Relaxed point defects in W5N6 (P63/mcm)

Each is one defect in a periodic cell, named by the atoms that it adds and removes. Nearby atoms may have rearranged, and its site needn't be the most stable one. Unless it was free, the lattice is the bulk crystal's, which may come from another functional.

One interstitial Li atom (LiN48W40), relaxed in r2SCAN with the lattice free:
89
Lattice="4.8793 8.4513 0 4.8793 -8.4513 0 0 0 -11.2432" pbc="T T T"
N 4.078 -7.063 -9.79
N 4.079 -4.244 -9.794
N 1.637 -2.835 -9.794
N 6.515 -2.836 -9.791
N 4.078 -1.426 -9.79
N 1.638 -0.02 -9.791
N 6.518 -0.017 -9.791
N 4.078 1.391 -9.791
N 1.636 2.799 -9.791
N 6.516 2.797 -9.794
N 4.076 4.207 -9.79
N 4.078 7.023 -9.791
W 4.889 -5.656 -8.455
W 2.451 -4.244 -8.475
W 4.889 -2.832 -8.455
W 2.454 -1.427 -8.455
W 7.33 -1.427 -8.457
W 0.013 -0.021 -8.455
W 4.892 -0.016 -8.455
W 2.451 1.39 -8.457
W 7.334 1.389 -8.455
W 4.888 2.801 -8.455
W 2.448 4.207 -8.455
W 4.888 5.613 -8.455
N 4.081 -7.068 -7.119
N 4.069 -4.244 -7.106
N 1.642 -2.843 -7.106
N 6.517 -2.834 -7.12
N 4.081 -1.421 -7.119
N 1.639 -0.018 -7.12
N 6.518 -0.019 -7.12
N 4.076 1.39 -7.12
N 1.638 2.797 -7.12
N 6.521 2.806 -7.106
N 4.07 4.207 -7.119
N 4.076 7.024 -7.12
W 4.914 -5.667 -5.643
Li 2.451 -4.244 -5.643
W 4.914 -2.822 -5.643
W 2.451 -1.4 -5.643
W 7.33 -1.427 -5.643
W 2.451 1.39 -5.643
W 7.33 1.362 -5.643
W 4.867 2.785 -5.643
W 4.867 5.629 -5.643
N 3.26 -5.645 -4.18
N 5.711 -4.244 -4.168
N 3.26 -2.843 -4.18
N 0.821 -1.421 -4.168
N 5.705 -1.428 -4.166
N 3.263 -0.018 -4.166
N 8.142 -0.019 -4.166
N 0.826 1.39 -4.166
N 5.7 1.383 -4.168
N 3.264 2.797 -4.166
N 5.712 4.207 -4.18
N 3.264 5.617 -4.166
W 4.893 -5.65 -2.832
W 2.451 -4.244 -2.812
W 4.893 -2.838 -2.832
W 2.447 -1.427 -2.832
W 7.33 -1.427 -2.829
W 0.01 -0.016 -2.831
W 4.889 -0.021 -2.831
W 2.451 1.39 -2.829
W 7.327 1.389 -2.832
W 4.892 2.795 -2.832
W 2.454 4.207 -2.831
W 4.892 5.619 -2.832
N 3.265 -5.654 -1.493
N 5.705 -4.244 -1.496
N 3.265 -2.835 -1.493
N 0.824 -1.426 -1.496
N 5.703 -1.428 -1.495
N 3.263 -0.02 -1.495
N 8.143 -0.017 -1.495
N 0.824 1.391 -1.495
N 5.703 1.388 -1.496
N 3.266 2.799 -1.495
N 5.703 4.207 -1.493
N 3.266 5.615 -1.495
W 4.893 -5.654 -0.022
W 4.893 -2.835 -0.022
W 2.451 -1.425 -0.022
W 7.33 -1.427 -0.022
W 2.451 1.39 -0.022
W 7.33 1.388 -0.022
W 4.888 2.797 -0.022
W 4.888 5.617 -0.022
